Ca2SnPBr3 (P4/mmm)

Ca2SnPBr3 was modelled from Mg2SnPBr3 (P4/mmm; itself a randomly generated crystal) by replacing Mg by Ca.

Structure relaxed by r2SCAN in the program VASP. Relaxed separately: PBEsol (VASP) and the machine-learned potential MACE-MPA-0.

Computing times, on virtual CPUs of a shared Intel Xeon server
Method | k-points | One run
r2SCAN (VASP) | 7×7×7 | 3.9 min on 1 CPU
PBEsol (VASP) | 7×7×7 | 1.7 min on 1 CPU
SCAN (VASP) | 7×7×7 | 3.8 min on 2 CPUs
MACE-MPA-0 | n/a | under 1 s on 1 CPU
One run is the wall time to compute the 7-atom cell from scratch, at fixed geometry with those k-points, plus any analysis of its bands, orbitals and charges, which differs between methods.

A machine-learned potential finds that this structure, once disturbed, distorts and gains at least 17 meV per atom. The formation energy's elemental references include the Br2 molecule and orthorhombic P. The density of states is a broadened average over interpolated bands, and can be 20% or more from the value at the Fermi level itself. The k-mesh alone can make changes of about 3% in the density of states, so its trend here is hardly resolved.

The crystal is tetragonal (P4/mmm). Its primitive cell in POSCAR format:
Ca2SnPBr3
1.0
5.9412 0 0
0 5.9412 0
0 0 5.8674
Ca P Br Sn
2 1 3 1
Direct
0.5 0 0
0 0.5 0
0.5 0.5 0
0 0 0
0 0.5 0.5
0.5 0 0.5
0.5 0.5 0.5

Property | r2SCAN | PBEsol | MACE-MPA-0
Formation energy (eV/atom) | −1.547 | −1.409 | −1.413
Volume per atom (Å³) | 29.59 | 28.57 | 30.23
Bulk modulus (GPa) | n/a | n/a | 32
Density of states within 0.4 eV of E_F (states/eV per atom) | 0.09 | 0.11 | n/a

It has no band gap in r2SCAN, and the states at the Fermi level are mainly Sn p and P p.

At 0 K, r2SCAN finds it unstable, with imaginary vibration at the zone centre (down to 166i cm⁻¹).